Relaxed structures from a DFT study of one H2O molecule in amorphous SiOₓ with x = 1.75 (modelled as Si40O70)

They can include metastable forms, forms that only their symmetry keeps from distorting, and reference structures, such as a clean host or a free molecule. Many lattices were held, and may come from another functional. Learned potentials proposed many of the starting structures, and made any amorphous part.

A cell of the film with one added H2O (2 H, 71 O and 40 Si atoms), relaxed in r2SCAN+rVV10:
113
Lattice="11.7661 0.1182 -0.249 0.117 11.8672 0.2287 -0.248 0.2287 11.9931" pbc="T T T"
O 2.655 5.661 0.057
O 10.852 8.355 0.096
O 5.739 10.927 0.339
O 3.327 0.403 0.603
Si 9.466 7.798 0.769
O 8.219 1.348 0.975
O 0.222 5.363 0.98
O 4.858 8.109 1.064
O 4.608 4.284 1.196
H 1.863 7.654 1.354
Si 4.848 11.72 1.447
H 0.6 8.558 1.452
O 8.8 8.999 1.609
O 9.823 6.513 1.69
O 5.72 1 1.812
O 1.323 8.17 1.976
Si 11.246 5.799 2.138
Si 7.3 0.793 2.211
O 6.072 6.25 2.334
Si 5.528 4.734 2.427
O 6.814 3.778 2.515
Si 5.399 7.72 2.562
O 4.476 10.726 2.659
O 7.704 11.093 2.708
O 11.082 4.336 2.838
Si 7.999 9.518 2.918
O 6.606 8.701 3.055
O 11.546 8.797 3.516
O 7.615 1.598 3.579
Si 0.608 7.212 3.733
O 4.644 4.604 3.776
O 2.238 6.9 3.822
O 10.427 1.888 3.887
Si 7.507 3.192 3.855
Si 10.452 3.511 4.083
O 8.893 3.933 4.112
Si 3.619 7.668 4.15
O 8.97 9.275 4.193
Si 4.028 10.614 4.196
O 3.217 9.235 4.382
O 10.766 11.147 4.451
Si 10.536 9.547 4.553
O 3.063 11.839 4.617
Si 10.866 0.709 4.915
O 6.636 3.561 5.169
O 5.329 10.533 5.171
Si 5.092 4.06 5.251
O 0.19 6.736 5.309
O 0.664 0.944 5.367
O 4.24 2.705 5.495
O 4.235 7.061 5.526
Si 2.135 0.422 5.735
O 10.895 9.024 6.055
Si 11.208 4.074 6.202
O 10.092 0.729 6.365
O 0.99 4.414 6.504
Si 4.5 5.878 6.608
Si 0.26 7.745 6.569
O 1.755 8.397 6.553
Si 3.334 2.13 6.729
O 10.132 5.171 6.719
Si 5.541 10.032 6.7
O 6.587 8.799 6.781
O 2.034 11.004 6.922
O 8 6.545 7.15
O 11.139 2.869 7.306
O 4.131 9.501 7.325
O 3.186 5.39 7.428
Si 2.513 9.544 7.391
Si 2.242 4.06 7.466
O 6.096 11.317 7.508
Si 10.206 1.619 7.746
O 5.481 6.534 7.715
Si 6.797 7.474 7.696
Si 9.017 5.488 7.836
O 4.313 1.471 7.863
O 6.904 1.84 8.025
O 0.022 7.097 8.025
Si 5.713 0.755 8.2
O 8.262 4.136 8.349
Si 8.23 2.531 8.673
O 1.995 9.336 8.897
O 10.993 0.87 8.964
O 1.716 3.822 8.972
O 9.736 6.23 9.097
O 7.142 7.933 9.194
Si 11.151 7.015 9.251
O 5.742 12.109 9.954
O 10.914 10.376 10.172
O 2.369 1.633 10.291
O 8.155 2.31 10.306
Si 2.223 3.225 10.368
O 0.361 5.956 10.391
Si 2.446 9.376 10.429
O 3.748 8.47 10.611
Si 11.324 8.887 10.645
Si 11.077 11.934 10.601
O 3.645 3.929 10.749
Si 7.024 8.425 10.721
O 7.269 10.036 10.737
O 2.822 10.888 10.828
Si 6.599 11.453 11.164
Si 2.16 0.371 11.276
O 9.708 0.474 11.303
O 4.899 6.249 11.323
O 1.168 8.819 11.271
Si 8.208 1.1 11.422
O 1.125 3.686 11.484
Si 4.939 7.87 11.523
O 8.194 7.663 11.563
Si 0.921 5.285 11.74
O 0.67 12.063 11.718
Si 3.841 5.14 11.806

A cell of the film with one added H2O (2 H, 71 O and 40 Si atoms), relaxed in r2SCAN+rVV10:
113
Lattice="11.7661 0.1182 -0.249 0.117 11.8672 0.2287 -0.248 0.2287 11.9931" pbc="T T T"
O 2.678 5.729 0.082
O 10.855 8.46 0.136
O 5.729 11.063 0.303
O 3.314 0.551 0.569
Si 9.435 7.926 0.711
O 8.212 1.46 0.945
O 0.172 5.468 0.947
O 4.891 8.252 0.997
O 4.719 4.35 1.097
Si 4.838 11.863 1.405
O 8.697 9.096 1.544
O 9.736 6.621 1.627
O 5.707 1.148 1.766
Si 11.137 5.872 2.072
Si 7.282 0.913 2.174
O 6.019 6.382 2.337
Si 5.562 4.84 2.364
O 6.886 3.95 2.534
Si 5.349 7.861 2.51
H 1.668 3.208 2.637
O 4.466 10.884 2.632
O 10.825 4.427 2.743
O 7.665 11.208 2.673
Si 7.941 9.628 2.872
O 6.542 8.83 3.061
O 1.823 3.996 3.176
H 2.788 4.086 3.242
O 2.059 7.309 3.421
O 11.481 8.844 3.424
O 7.578 1.703 3.555
O 4.585 4.633 3.649
O 10.411 1.984 3.846
Si 0.46 7.242 3.763
Si 7.472 3.284 3.892
Si 3.483 7.858 3.992
Si 10.408 3.605 4.072
O 8.934 9.373 4.13
Si 4.022 10.789 4.172
O 8.846 3.965 4.313
O 2.936 0.144 4.363
O 3.199 9.418 4.36
O 10.743 11.234 4.386
Si 10.501 9.638 4.474
Si 10.831 0.794 4.87
O 6.517 3.632 5.148
Si 4.988 4.159 5.17
O 5.316 10.713 5.153
O 0.627 1.008 5.337
O 0.253 6.821 5.341
O 4.097 2.837 5.42
O 3.915 7.075 5.35
Si 2.11 0.549 5.718
O 10.874 9.104 5.972
Si 11.215 4.179 6.171
O 10.054 0.812 6.319
O 0.989 4.53 6.492
Si 4.388 6.002 6.474
O 1.743 8.548 6.54
Si 0.264 7.881 6.58
Si 3.281 2.256 6.714
O 10.162 5.289 6.714
O 6.615 8.949 6.687
Si 5.548 10.171 6.666
O 2.073 11.132 6.914
O 8.016 6.662 7.12
O 11.136 2.944 7.242
O 4.149 9.595 7.286
O 3.18 5.5 7.438
Si 2.531 9.67 7.388
Si 2.221 4.179 7.476
O 5.449 6.708 7.462
O 6.101 11.434 7.508
Si 6.788 7.602 7.585
Si 10.19 1.709 7.7
O 4.323 1.606 7.79
Si 9.04 5.618 7.824
O 6.906 1.976 7.989
O 0.018 7.261 8.039
Si 5.712 0.895 8.168
O 8.284 4.264 8.332
Si 8.236 2.656 8.643
O 10.966 0.944 8.917
O 2.002 9.465 8.889
O 1.662 3.95 8.968
O 9.755 6.363 9.085
O 7.051 8.035 9.108
Si 11.171 7.15 9.281
O 5.602 0.415 9.702
O 2.366 1.756 10.245
O 10.937 10.469 10.197
O 8.156 2.426 10.275
Si 2.204 3.346 10.349
O 0.397 6.067 10.384
Si 2.449 9.495 10.429
O 3.766 8.6 10.552
Si 7.008 8.551 10.634
O 7.22 10.17 10.635
Si 11.072 12.037 10.575
O 3.639 4.045 10.687
Si 11.365 8.995 10.722
O 2.828 11.014 10.812
Si 6.58 11.584 11.116
Si 2.154 0.5 11.238
O 9.702 0.59 11.274
O 4.894 6.37 11.269
O 1.208 8.941 11.312
Si 8.204 1.214 11.389
O 8.214 7.819 11.448
O 0.548 0.344 11.453
O 1.129 3.793 11.494
Si 4.947 7.99 11.463
Si 3.858 5.242 11.757
Si 0.933 5.402 11.753

A cell of the film with one added H2O (2 H, 71 O and 40 Si atoms), relaxed in r2SCAN+rVV10:
113
Lattice="11.5851 -0.0568 -0.227 -0.0569 11.7447 0.1426 -0.2268 0.1419 12.2614" pbc="T T T"
Si 6.394 4.819 0.006
O 3.621 4.37 0.387
Si 9.376 4.519 0.367
Si 2.469 8.488 0.366
O 2.726 6.9 0.458
O 10.251 5.848 0.64
O 7.335 7.95 0.564
Si 2.381 5.34 0.686
O 10.84 8.4 0.749
O 5.031 11.331 0.745
O 3.896 1.839 1.067
O 6.081 5.216 1.549
Si 10.476 7.113 1.635
Si 4.355 0.456 1.768
O 9.016 3.802 1.764
O 2.006 9.043 1.82
O 1.94 5.099 2.212
Si 7.588 7.835 2.157
O 9.134 7.431 2.473
O 3.026 11.371 2.508
Si 6.325 6.088 2.891
O 0.056 6.799 2.924
O 7.236 9.259 2.867
O 5.291 0.814 3.042
Si 2.738 9.856 2.996
O 11.321 4.136 3.067
Si 9.798 3.573 3.159
O 4.173 9.105 3.246
Si 0.805 5.404 3.304
O 9.922 1.964 3.385
O 4.857 6.51 3.514
O 7.17 5.355 4.061
Si 4.532 7.896 4.278
Si 6.989 9.461 4.449
O 1.893 9.748 4.384
Si 5.713 0.54 4.58
O 6.578 10.967 4.745
Si 10.127 1.186 4.783
Si 8.439 4.564 4.76
O 1.49 5.52 4.756
O 9.607 11.396 4.755
O 5.9 8.39 5.018
O 6.578 1.773 5.149
O 8.341 9.14 5.27
O 0.096 1.271 5.431
O 3.346 7.784 5.358
O 4.445 0.224 5.532
Si 2.269 8.942 5.765
O 9.186 1.885 5.913
Si 7.737 2.666 5.854
Si 9.229 10.335 5.905
O 1.766 3.227 6.068
Si 1.346 4.79 6.194
O 11.363 4.781 6.404
H 6.548 7.226 6.378
O 1.015 8.193 6.449
Si 1.123 1.818 6.542
Si 9.856 5.42 6.486
O 10.129 7.043 6.52
O 10.567 9.678 6.478
O 2.282 0.752 6.836
H 7.989 7.37 6.826
O 2.972 9.987 6.786
O 7.218 6.789 6.933
Si 11.148 8.248 6.927
Si 3.509 11.517 6.98
O 8.379 11.073 7.059
O 2.361 5.5 7.236
O 7.277 3.025 7.366
O 0.276 2.029 7.896
O 9.168 4.871 7.866
O 6.394 0.088 8.421
Si 7.596 10.833 8.439
Si 7.936 3.996 8.491
O 11.241 8.278 8.532
O 7.018 9.307 8.475
Si 3.057 5.508 8.699
O 4.467 6.316 8.726
Si 4.817 0.137 8.838
O 6.76 4.909 9.103
O 3.38 3.993 9.161
O 4.492 1.669 9.254
Si 0.504 2.468 9.419
O 0.43 4.077 9.518
O 8.786 7.632 9.488
O 8.524 3.008 9.627
Si 5.879 6.197 9.563
Si 7.224 8.138 9.625
O 8.666 11.081 9.622
O 1.974 6.163 9.732
Si 10.373 7.746 9.806
O 1.935 1.933 9.957
Si 3.421 2.615 10.013
O 10.891 1.798 10.058
O 10.918 6.243 10.087
O 4.518 10.98 10.325
Si 0.671 5.417 10.375
Si 9.543 2.401 10.708
O 5.465 5.906 11.142
Si 9.02 11.288 11.193
O 8.923 1.102 11.458
Si 11.018 9.123 11.544
O 10.504 10.669 11.454
O 1.051 9.055 11.618
O 9.946 3.599 11.718
Si 6.866 9.251 11.694
Si 4.801 10.347 11.815
O 0.973 5.066 11.922
O 7.75 5.064 11.944
O 7.952 10.436 12.049
O 5.65 3.418 12.13
O 3.604 9.306 12.127
Si 4.046 3.091 12.201

A cell of the film with one added H2O (2 H, 71 O and 40 Si atoms), relaxed in r2SCAN+rVV10:
113
Lattice="11.5851 -0.0568 -0.227 -0.0569 11.7447 0.1426 -0.2268 0.1419 12.2614" pbc="T T T"
Si 4.264 2.943 -0.048
Si 6.396 4.798 0.014
O 3.625 4.377 0.382
Si 9.38 4.504 0.354
Si 2.455 8.493 0.378
O 2.705 6.903 0.452
O 10.239 5.84 0.635
O 7.391 7.924 0.559
Si 2.38 5.338 0.691
O 10.833 8.393 0.736
O 5.025 11.328 0.779
O 3.881 1.834 1.076
O 6.087 5.208 1.549
Si 10.479 7.106 1.627
O 9.032 3.771 1.745
Si 4.339 0.455 1.794
O 1.986 9.047 1.824
O 1.963 5.094 2.222
Si 7.607 7.815 2.163
O 9.152 7.417 2.488
O 3.005 11.367 2.516
O 7.237 9.24 2.849
Si 6.324 6.082 2.894
O 0.077 6.798 2.893
O 11.334 4.136 3.049
Si 2.728 9.85 3.009
O 5.265 0.822 3.067
Si 9.816 3.561 3.143
O 4.16 9.098 3.246
Si 0.814 5.406 3.299
O 9.941 1.958 3.388
O 4.859 6.516 3.503
O 7.156 5.333 4.065
Si 4.547 7.898 4.289
Si 7.001 9.443 4.441
O 1.882 9.738 4.392
Si 5.73 0.52 4.591
Si 8.448 4.551 4.729
O 6.612 10.963 4.701
Si 10.148 1.177 4.786
O 1.469 5.542 4.761
O 9.621 11.395 4.754
O 5.91 8.392 5.013
O 6.602 1.762 5.137
O 8.371 9.131 5.228
O 0.117 1.262 5.424
O 3.344 7.77 5.352
O 4.5 0.188 5.575
Si 7.758 2.654 5.837
Si 2.282 8.935 5.771
O 9.21 1.883 5.919
Si 9.229 10.323 5.892
O 1.771 3.239 6.028
Si 1.327 4.789 6.186
O 11.339 4.751 6.392
Si 9.857 5.45 6.444
Si 1.161 1.818 6.514
O 10.164 7.05 6.459
O 1.03 8.204 6.474
O 10.568 9.691 6.491
O 2.337 0.78 6.781
O 3.008 9.969 6.775
Si 11.15 8.258 6.918
O 8.354 11.057 7.035
Si 3.522 11.496 7.007
O 7.283 3.037 7.342
O 2.323 5.494 7.25
O 9.107 4.955 7.818
O 0.328 2.05 7.875
O 6.398 0.093 8.431
Si 7.581 10.82 8.418
Si 7.919 4.031 8.454
O 11.212 8.244 8.529
O 6.998 9.293 8.465
Si 3.018 5.503 8.711
O 4.42 6.324 8.753
Si 4.814 0.113 8.854
O 6.728 4.97 9.004
O 3.346 3.984 9.17
O 4.45 1.642 9.278
O 1.753 10.93 9.327
Si 0.485 2.486 9.4
O 0.397 4.091 9.521
O 8.752 7.616 9.518
O 8.51 3.074 9.61
Si 5.839 6.211 9.57
Si 7.202 8.158 9.642
O 8.666 11.039 9.599
O 1.944 6.164 9.749
Si 10.343 7.74 9.806
H 1.684 10.12 9.855
O 10.852 1.798 9.997
O 1.896 1.949 10.009
Si 3.402 2.61 10.03
H 1.652 11.657 9.961
O 10.891 6.244 10.125
Si 0.644 5.419 10.397
O 4.601 10.971 10.365
Si 9.521 2.413 10.671
O 5.469 5.884 11.143
Si 9.007 11.288 11.165
O 8.89 1.109 11.4
Si 10.997 9.129 11.535
O 10.495 10.681 11.451
O 1.043 9.072 11.61
O 9.95 3.59 11.695
Si 6.865 9.244 11.726
O 7.748 5.035 11.933
O 0.966 5.054 11.937
Si 4.811 10.34 11.858
O 7.947 10.443 12.039
O 5.644 3.402 12.136
O 3.582 9.319 12.126

A cell of the film with one added H2O (2 H, 71 O and 40 Si atoms), relaxed in r2SCAN+rVV10:
113
Lattice="11.5851 -0.0568 -0.227 -0.0569 11.7447 0.1426 -0.2268 0.1419 12.2614" pbc="T T T"
Si 4.265 2.934 -0.045
Si 6.389 4.806 0.009
O 3.615 4.362 0.402
Si 9.372 4.512 0.35
Si 2.451 8.483 0.366
O 2.687 6.89 0.458
O 10.236 5.845 0.636
O 7.322 7.966 0.573
Si 2.369 5.328 0.695
O 4.973 11.339 0.679
O 10.815 8.402 0.752
O 3.909 1.846 1.107
O 6.074 5.205 1.546
Si 10.455 7.111 1.632
O 9.024 3.775 1.739
Si 4.37 0.437 1.766
O 2.023 9.042 1.826
O 1.957 5.085 2.235
Si 7.566 7.836 2.17
O 9.116 7.42 2.474
O 3.046 11.359 2.527
Si 6.304 6.079 2.894
O 0.05 6.793 2.906
O 7.221 9.252 2.891
O 5.391 0.707 2.984
Si 2.758 9.842 3.012
Si 9.804 3.557 3.137
O 11.325 4.128 3.051
Si 0.795 5.405 3.302
O 4.182 9.084 3.278
O 9.934 1.953 3.376
H 3.722 3.645 3.384
O 4.831 6.487 3.506
O 4.055 3.156 4.15
O 7.164 5.347 4.054
Si 4.549 7.867 4.309
O 1.895 9.731 4.389
Si 6.981 9.418 4.487
Si 5.729 0.521 4.555
Si 8.438 4.55 4.723
O 9.607 11.396 4.749
Si 10.139 1.179 4.776
H 3.326 3.175 4.791
O 1.465 5.523 4.764
O 6.535 10.908 4.82
O 5.927 8.315 5.033
O 6.649 1.717 5.115
O 8.367 9.125 5.255
O 0.113 1.261 5.414
O 3.348 7.765 5.378
O 4.433 0.28 5.496
Si 7.756 2.65 5.827
Si 2.289 8.941 5.775
O 9.224 1.903 5.914
Si 9.233 10.323 5.892
O 1.774 3.228 6.036
Si 1.315 4.788 6.199
O 11.329 4.733 6.393
Si 9.848 5.445 6.44
Si 1.13 1.812 6.528
O 10.181 7.041 6.455
O 1.044 8.214 6.494
O 10.585 9.692 6.468
O 2.293 0.763 6.839
O 3.011 10.004 6.765
Si 11.152 8.258 6.918
Si 3.533 11.538 6.947
O 8.387 11.066 7.05
O 7.279 3.026 7.334
O 2.314 5.482 7.261
O 9.096 4.953 7.811
O 0.289 2.055 7.876
O 6.403 0.078 8.427
Si 7.912 4.022 8.448
Si 7.597 10.814 8.42
O 11.193 8.264 8.528
O 7.02 9.285 8.456
Si 3.023 5.5 8.719
O 4.42 6.329 8.744
Si 4.818 0.132 8.817
O 6.721 4.96 9.002
O 3.368 3.987 9.178
O 4.482 1.656 9.271
Si 0.491 2.472 9.408
O 0.403 4.08 9.526
O 8.755 7.599 9.526
O 8.512 3.067 9.601
Si 5.838 6.209 9.564
Si 7.209 8.152 9.64
O 8.666 11.046 9.609
O 1.951 6.153 9.761
Si 10.346 7.742 9.816
O 10.857 1.795 10.013
O 1.914 1.934 9.964
Si 3.407 2.601 10.025
O 10.902 6.245 10.118
O 4.493 10.942 10.277
Si 0.646 5.409 10.401
Si 9.52 2.415 10.671
O 5.461 5.89 11.137
Si 8.995 11.295 11.179
O 8.884 1.118 11.407
Si 10.992 9.132 11.55
O 10.475 10.679 11.47
O 1.026 9.064 11.631
O 9.941 3.601 11.688
Si 6.839 9.264 11.705
Si 4.765 10.335 11.778
O 0.957 5.037 11.943
O 7.742 5.051 11.932
O 7.914 10.462 12.039
O 5.641 3.41 12.12
O 3.588 9.273 12.094

A cell of the film with one added H2O (2 H, 71 O and 40 Si atoms), relaxed in r2SCAN+rVV10:
113
Lattice="11.5851 -0.0568 -0.227 -0.0569 11.7447 0.1426 -0.2268 0.1419 12.2614" pbc="T T T"
Si 6.393 4.795 0.005
O 3.612 4.367 0.386
Si 9.377 4.508 0.358
Si 2.46 8.493 0.384
O 2.728 6.905 0.457
O 10.239 5.845 0.628
O 7.324 7.952 0.552
Si 2.38 5.346 0.695
O 10.811 8.403 0.758
O 5.035 11.342 0.752
O 3.884 1.834 1.082
O 6.075 5.199 1.54
Si 10.453 7.106 1.632
Si 4.364 0.456 1.786
O 9.017 3.79 1.754
O 2.016 9.037 1.846
O 1.949 5.115 2.225
Si 7.56 7.821 2.15
O 9.104 7.399 2.463
O 3.052 11.355 2.537
Si 6.297 6.074 2.887
O 0.038 6.798 2.917
O 7.223 9.244 2.861
O 5.315 0.824 3.044
Si 2.762 9.838 3.025
Si 9.808 3.571 3.146
O 11.33 4.134 3.051
Si 0.8 5.413 3.302
O 4.185 9.079 3.286
O 9.937 1.966 3.38
O 4.829 6.484 3.506
O 7.165 5.345 4.04
Si 4.554 7.859 4.316
O 1.909 9.744 4.408
Si 6.988 9.412 4.456
Si 5.743 0.526 4.578
Si 8.437 4.566 4.728
Si 10.16 1.2 4.782
O 1.463 5.534 4.766
O 6.526 10.905 4.754
O 9.626 11.418 4.759
O 5.941 8.314 5.022
O 6.68 1.71 5.128
O 8.377 9.144 5.226
O 0.137 1.294 5.407
O 3.358 7.771 5.393
O 4.47 0.305 5.552
Si 7.777 2.661 5.838
Si 2.304 8.949 5.79
O 9.249 1.922 5.923
Si 9.233 10.337 5.886
O 1.807 3.247 6.082
H 3.945 3.484 6.201
Si 1.315 4.801 6.199
O 4.78 3.942 6.38
O 11.321 4.72 6.372
Si 9.853 5.454 6.439
Si 1.144 1.83 6.537
O 10.198 7.047 6.464
O 1.05 8.243 6.51
O 10.574 9.702 6.479
O 2.301 0.769 6.844
O 3.036 10.009 6.779
Si 11.156 8.273 6.929
O 8.359 11.073 7.03
Si 3.54 11.544 6.982
H 5.218 3.428 7.073
O 2.272 5.53 7.272
O 7.31 3.002 7.361
O 9.105 4.96 7.813
O 0.288 2.049 7.882
O 7.027 9.28 8.448
Si 7.601 10.809 8.417
O 6.408 0.072 8.453
Si 7.937 4.024 8.462
O 11.191 8.287 8.538
Si 3.029 5.52 8.703
O 4.427 6.345 8.744
Si 4.827 0.152 8.848
O 6.722 4.942 8.998
O 4.51 1.701 9.238
O 3.363 4.004 9.171
Si 0.507 2.472 9.411
O 0.426 4.079 9.533
O 8.758 7.603 9.536
O 8.547 3.08 9.616
Si 5.844 6.201 9.555
Si 7.209 8.145 9.633
O 8.687 11.037 9.591
O 1.967 6.168 9.765
Si 10.351 7.741 9.82
O 1.938 1.927 9.944
O 10.886 1.795 10.034
Si 3.418 2.621 10.014
O 10.906 6.24 10.092
O 4.496 11.015 10.34
Si 0.662 5.42 10.395
Si 9.544 2.411 10.686
O 5.471 5.877 11.129
Si 9.008 11.285 11.164
O 8.894 1.106 11.396
O 10.486 10.672 11.464
O 1.034 9.059 11.645
Si 11 9.123 11.556
O 9.956 3.585 11.719
Si 6.838 9.26 11.695
Si 4.782 10.363 11.822
O 7.747 5.033 11.928
O 0.96 5.072 11.944
O 7.924 10.451 12.019
O 5.639 3.399 12.126
O 3.586 9.325 12.134
Si 4.032 3.082 12.211

A cell of the film with one added H2O (2 H, 71 O and 40 Si atoms), relaxed in r2SCAN+rVV10:
113
Lattice="11.5851 -0.0568 -0.227 -0.0569 11.7447 0.1426 -0.2268 0.1419 12.2614" pbc="T T T"
Si 6.445 4.792 -0.012
Si 9.427 4.499 0.336
O 3.663 4.349 0.382
O 2.758 6.883 0.415
Si 2.505 8.475 0.357
O 10.297 5.829 0.617
O 7.364 7.947 0.553
Si 2.421 5.325 0.661
O 10.866 8.386 0.744
O 5.048 11.35 0.676
O 3.962 1.853 1.121
O 6.128 5.201 1.519
Si 10.502 7.092 1.62
O 9.072 3.769 1.727
Si 4.419 0.425 1.757
O 2.073 9.004 1.828
O 1.996 5.099 2.196
Si 7.603 7.808 2.151
O 9.152 7.386 2.448
O 3.094 11.336 2.496
Si 6.346 6.05 2.882
O 0.086 6.78 2.909
O 7.274 9.231 2.869
O 5.393 0.741 3.007
H 4.156 3.166 2.96
O 11.38 4.112 3.028
Si 2.808 9.822 3.002
Si 9.856 3.547 3.122
Si 0.846 5.392 3.282
O 4.24 9.077 3.269
O 9.988 1.943 3.358
O 4.876 6.474 3.506
O 4.495 3.577 3.768
H 3.967 4.383 3.867
O 7.228 5.353 4.045
Si 4.604 7.862 4.302
O 1.954 9.724 4.384
Si 7.04 9.401 4.464
Si 5.782 0.504 4.563
Si 8.494 4.542 4.71
O 1.545 5.492 4.733
O 9.648 11.39 4.73
Si 10.194 1.169 4.759
O 6.587 10.893 4.78
O 5.982 8.308 5.025
O 6.7 1.697 5.12
O 8.423 9.115 5.237
O 0.166 1.234 5.397
O 3.401 7.754 5.367
O 4.488 0.259 5.501
Si 7.811 2.641 5.815
Si 2.343 8.929 5.77
O 9.28 1.896 5.896
Si 9.287 10.316 5.874
O 1.812 3.202 6.039
Si 1.384 4.759 6.171
O 11.396 4.745 6.365
Si 9.91 5.439 6.422
O 10.226 7.04 6.444
O 10.641 9.688 6.448
Si 1.179 1.791 6.514
O 1.094 8.203 6.483
O 2.331 0.729 6.834
O 3.071 9.981 6.765
Si 11.201 8.253 6.905
Si 3.578 11.521 6.95
O 8.434 11.053 7.032
O 2.39 5.463 7.225
O 7.341 3.015 7.324
O 9.163 4.94 7.795
O 0.326 2.014 7.863
Si 7.979 4.012 8.434
O 7.072 9.274 8.441
Si 7.649 10.802 8.405
O 11.238 8.268 8.515
O 6.399 11.81 8.558
Si 3.082 5.487 8.689
O 4.48 6.316 8.719
Si 4.872 0.124 8.81
O 6.787 4.953 8.984
O 3.425 3.981 9.175
O 4.543 1.651 9.258
Si 0.542 2.451 9.386
O 0.458 4.061 9.494
Si 5.895 6.196 9.543
O 8.805 7.594 9.521
O 8.577 3.058 9.589
Si 7.258 8.141 9.625
O 8.72 11.032 9.594
O 1.998 6.146 9.717
Si 10.398 7.731 9.802
O 1.97 1.92 9.94
O 10.919 1.781 10.012
Si 3.459 2.59 10.007
O 10.953 6.23 10.083
O 4.549 10.944 10.278
Si 0.699 5.396 10.361
Si 9.579 2.401 10.661
O 5.515 5.871 11.114
Si 9.048 11.28 11.164
O 8.936 1.103 11.391
Si 11.044 9.116 11.541
O 10.526 10.662 11.458
O 1.079 9.06 11.626
O 9.999 3.583 11.683
Si 6.889 9.251 11.691
Si 4.824 10.336 11.776
O 1.016 5.031 11.904
O 7.798 5.035 11.912
O 7.967 10.446 12.024
O 5.692 3.395 12.105
O 3.636 9.293 12.107
Si 4.089 3.067 12.199

A cell of the film with one added H2O (2 H, 71 O and 40 Si atoms), relaxed in r2SCAN+rVV10:
113
Lattice="11.5851 -0.0568 -0.227 -0.0569 11.7447 0.1426 -0.2268 0.1419 12.2614" pbc="T T T"
Si 4.236 2.949 -0.023
Si 6.356 4.834 0.039
Si 9.414 4.575 0.297
O 3.58 4.374 0.397
O 2.681 6.908 0.443
Si 2.427 8.498 0.406
O 10.235 5.933 0.581
O 7.356 7.996 0.571
Si 2.348 5.351 0.704
O 10.788 8.475 0.793
O 4.968 11.345 0.792
O 3.871 1.856 1.133
O 5.984 5.3 1.538
Si 10.447 7.152 1.638
O 9.238 3.757 1.657
Si 4.266 0.442 1.815
H 7.528 2.427 1.807
O 1.991 8.999 1.887
O 1.933 5.129 2.238
Si 7.562 7.846 2.172
O 9.102 7.41 2.488
O 2.937 11.357 2.538
O 7.084 2.726 2.611
H 6.325 2.136 2.73
Si 6.268 6.122 2.904
O 0.032 6.816 2.911
O 7.221 9.268 2.884
O 5.196 0.776 3.113
Si 9.838 3.571 3.138
Si 2.697 9.838 3.062
O 11.354 4.162 3.169
Si 0.806 5.449 3.336
O 4.149 9.141 3.334
O 9.975 1.967 3.374
O 4.816 6.546 3.555
O 7.14 5.395 4.057
Si 4.533 7.922 4.36
O 1.85 9.732 4.447
Si 6.995 9.44 4.479
Si 5.664 0.475 4.65
Si 8.401 4.542 4.683
O 9.597 11.402 4.742
Si 10.114 1.189 4.776
O 1.495 5.607 4.784
O 6.586 10.956 4.759
O 5.917 8.385 5.062
O 6.472 1.737 5.225
O 8.37 9.138 5.253
O 3.351 7.817 5.449
O 0.075 1.262 5.455
O 4.403 0.101 5.574
Si 7.679 2.663 5.804
Si 2.229 8.934 5.835
O 9.131 1.885 5.876
Si 9.23 10.339 5.896
O 1.734 3.261 6.013
Si 1.313 4.822 6.191
O 11.322 4.797 6.378
Si 9.818 5.457 6.418
Si 1.113 1.856 6.525
O 10.101 7.066 6.473
O 0.986 8.158 6.504
O 10.58 9.709 6.472
O 2.286 0.813 6.848
Si 11.1 8.257 6.933
O 2.855 9.996 6.89
Si 3.45 11.504 7.04
O 8.366 11.075 7.05
O 7.223 3.077 7.308
O 2.313 5.484 7.277
O 9.086 4.949 7.798
O 0.276 2.095 7.877
O 6.356 0.067 8.422
Si 7.886 4.039 8.426
Si 7.578 10.834 8.424
O 11.141 8.299 8.543
O 7.027 9.297 8.469
Si 3.016 5.518 8.733
O 4.413 6.35 8.751
Si 4.787 0.14 8.87
O 6.724 4.994 9.012
O 3.37 4.013 9.214
O 4.475 1.677 9.288
Si 0.484 2.498 9.408
O 0.405 4.103 9.533
O 8.465 3.037 9.552
Si 5.828 6.231 9.575
O 8.731 7.615 9.594
O 8.636 11.109 9.615
Si 7.189 8.178 9.668
O 1.944 6.178 9.773
Si 10.328 7.767 9.846
O 10.844 1.811 9.997
O 1.904 1.95 9.967
Si 3.396 2.619 10.043
O 10.895 6.271 10.114
Si 0.637 5.434 10.407
O 4.492 10.996 10.368
Si 9.506 2.454 10.627
O 5.449 5.899 11.142
Si 8.976 11.349 11.184
O 8.885 1.177 11.422
O 10.448 10.716 11.47
O 9.937 3.709 11.551
Si 10.972 9.171 11.577
O 1.009 9.111 11.677
Si 6.829 9.304 11.728
Si 4.754 10.361 11.859
O 0.932 5.065 11.953
O 7.717 5.064 12.004
O 7.882 10.53 12.043
O 5.614 3.431 12.156
O 3.562 9.32 12.167
